Relaxed structures: P63/mmc AuSn(0001) on P-3m1 MgBr2(0001)

3 cells of AuSn(0001) on 4 of MgBr2(0001), with [01-10] along [11-20]; the film is strained by +1.9% and +1.9% in the plane and −1.0% along its normal. The learned potential PET-MAD placed the film on the substrate, for up to three pairs of terminations. DFT then relaxed up to 6 Å on each side of the interface, with the rest of the substrate held and the rest of the film rigid, and the same atoms of each slab alone.

The interface (15 Au, 24 Br, 12 Mg and 15 Sn atoms), relaxed in r2SCAN+rVV10:
66
Lattice="7.6472 0 0 -3.8236 6.6227 0 0 0 44.8" pbc="T T F"
Br 1.914 1.105 6.961
Br 5.737 1.105 6.961
Br 0.002 4.416 6.961
Br 3.826 4.416 6.961
Mg 0 0.002 8.464
Mg 3.824 0.002 8.464
Mg -1.912 3.314 8.464
Mg 1.912 3.314 8.464
Br 0.003 2.209 9.959
Br 3.826 2.209 9.959
Br -1.909 5.52 9.959
Br 1.914 5.52 9.959
Br 1.912 1.104 13.219
Br 5.735 1.104 13.219
Br 0 4.415 13.219
Br 3.824 4.415 13.219
Mg 0 0 14.716
Mg 3.824 0 14.716
Mg -1.912 3.311 14.716
Mg 1.912 3.311 14.716
Br 0 2.208 16.214
Br 3.824 2.208 16.214
Br -1.912 5.519 16.214
Br 1.912 5.519 16.214
Br 1.923 1.074 19.383
Br 5.744 1.077 19.393
Br 0.008 4.383 19.395
Br 3.838 4.384 19.395
Mg 1.922 3.273 20.885
Mg 5.747 3.276 20.901
Mg -3.803 6.596 20.882
Mg 0.002 6.598 20.884
Br 0.017 2.168 22.394
Br 3.825 2.179 22.397
Br -1.896 5.483 22.392
Br 1.922 5.494 22.366
Sn 1.933 0.87 25.709
Sn 5.754 3.076 25.706
Sn 1.934 5.277 25.857
Au 4.473 0.885 26.806
Au 0.641 3.05 26.813
Au 4.506 5.284 26.809
Sn 7.032 0.868 28.23
Sn 3.211 3.047 28.224
Sn -0.639 5.271 28.225
Au 4.462 0.829 29.635
Au 0.641 3.042 29.638
Au 4.46 5.243 29.635
Sn 1.903 0.814 31.01
Sn 5.727 3.022 31.01
Sn 1.903 5.23 31.01
Au 4.452 0.815 32.392
Au 0.629 3.022 32.392
Au 4.452 5.23 32.392
Sn 7.008 0.816 33.827
Sn 3.184 3.024 33.827
Sn -0.64 5.231 33.827
Au 4.461 0.82 35.153
Au 0.637 3.028 35.153
Au 4.461 5.235 35.153
Sn 1.897 0.808 36.794
Sn 5.72 3.015 36.794
Sn 1.897 5.223 36.794
Au 4.443 0.803 37.914
Au 0.619 3.011 37.914
Au 4.443 5.218 37.914

The strained slab of P63/mmc AuSn(0001) alone (15 Au and 15 Sn atoms), relaxed in r2SCAN+rVV10:
30
Lattice="7.6472 0 0 -3.8236 6.6227 0 0 0 25.6" pbc="T T F"
Sn 1.929 0.858 6.698
Sn 5.753 3.065 6.697
Sn 1.929 5.273 6.698
Au 4.478 0.857 7.8
Au 0.654 3.064 7.8
Au 4.478 5.272 7.8
Sn 7.029 0.86 9.199
Sn 3.206 3.067 9.199
Sn -0.618 5.275 9.199
Au 4.473 0.847 10.631
Au 0.649 3.055 10.631
Au 4.473 5.262 10.631
Sn 1.917 0.837 12.007
Sn 5.74 3.044 12.007
Sn 1.917 5.252 12.007
Au 4.466 0.837 13.389
Au 0.642 3.044 13.389
Au 4.466 5.252 13.389
Sn 7.021 0.838 14.824
Sn 3.198 3.046 14.824
Sn -0.626 5.253 14.824
Au 4.474 0.842 16.151
Au 0.651 3.05 16.151
Au 4.474 5.258 16.151
Sn 1.91 0.83 17.792
Sn 5.734 3.038 17.792
Sn 1.91 5.245 17.792
Au 4.456 0.825 18.912
Au 0.632 3.033 18.912
Au 4.456 5.24 18.912

The interface (15 Au, 24 Br, 12 Mg and 15 Sn atoms), relaxed in r2SCAN+rVV10:
66
Lattice="7.6472 0 0 -3.8236 6.6227 0 0 0 44.8" pbc="T T F"
Br 1.914 1.105 7.153
Br 5.737 1.105 7.153
Br 0.002 4.416 7.153
Br 3.826 4.416 7.153
Mg 0 0.002 8.656
Mg 3.824 0.002 8.656
Mg -1.912 3.314 8.656
Mg 1.912 3.314 8.656
Br 0.003 2.209 10.151
Br 3.826 2.209 10.151
Br -1.909 5.52 10.151
Br 1.914 5.52 10.151
Br 1.912 1.104 13.411
Br 5.735 1.104 13.411
Br 0 4.415 13.411
Br 3.824 4.415 13.411
Mg 0 0 14.908
Mg 3.824 0 14.908
Mg -1.912 3.311 14.908
Mg 1.912 3.311 14.908
Br 0 2.208 16.406
Br 3.824 2.208 16.406
Br -1.912 5.519 16.406
Br 1.912 5.519 16.406
Br 1.922 1.093 19.606
Br 5.735 1.094 19.602
Br 0.009 4.407 19.589
Br 3.832 4.405 19.604
Mg -1.895 3.31 21.093
Mg 1.91 3.306 21.094
Mg 0.01 6.599 21.1
Mg 3.824 6.615 21.105
Br 0 2.201 22.591
Br 3.826 2.204 22.603
Br -1.899 5.51 22.599
Br 1.918 5.503 22.605
Au 7.175 0.327 25.521
Au -0.449 4.756 25.526
Au 3.332 2.565 25.551
Sn 4.615 0.346 26.689
Sn 0.767 2.55 26.68
Sn 4.618 4.775 26.685
Au 7.105 0.341 28.252
Au 3.292 2.545 28.251
Au -0.546 4.763 28.251
Sn 2.012 0.339 29.491
Sn 5.842 2.547 29.495
Sn 2.012 4.755 29.475
Au 7.107 0.318 30.983
Au 3.284 2.525 30.983
Au -0.54 4.733 30.983
Sn 4.558 0.318 32.365
Sn 0.734 2.525 32.365
Sn 4.558 4.733 32.365
Au 7.105 0.315 33.756
Au 3.281 2.523 33.756
Au -0.542 4.73 33.756
Sn 2.01 0.315 35.158
Sn 5.834 2.522 35.158
Sn 2.01 4.73 35.158
Au 7.109 0.316 36.599
Au 3.286 2.523 36.599
Au -0.538 4.731 36.599
Sn 4.559 0.315 37.686
Sn 0.735 2.522 37.686
Sn 4.559 4.73 37.686

The strained slab of P63/mmc AuSn(0001) alone (15 Au and 15 Sn atoms), relaxed in r2SCAN+rVV10:
30
Lattice="7.6472 0 0 -3.8236 6.6227 0 0 0 25.6" pbc="T T F"
Au -1.673 4.771 6.849
Au 5.931 0.345 6.884
Au 2.121 2.594 6.861
Sn 3.434 0.375 7.646
Sn -0.37 2.554 7.644
Sn 3.488 4.78 7.644
Au 7.36 0.351 9.382
Au 3.532 2.576 9.379
Au -0.291 4.767 9.376
Sn 2.165 0.363 10.704
Sn 5.983 2.57 10.708
Sn 2.156 4.779 10.71
Au 7.122 0.357 12.126
Au 3.298 2.565 12.126
Au -0.525 4.772 12.126
Sn 4.573 0.357 13.509
Sn 0.749 2.565 13.509
Sn 4.573 4.772 13.509
Au 7.12 0.355 14.9
Au 3.296 2.562 14.9
Au -0.528 4.77 14.9
Sn 2.025 0.354 16.301
Sn 5.849 2.562 16.301
Sn 2.025 4.769 16.301
Au 7.124 0.355 17.742
Au 3.3 2.563 17.742
Au -0.523 4.771 17.742
Sn 4.574 0.354 18.83
Sn 0.75 2.562 18.83
Sn 4.574 4.769 18.83
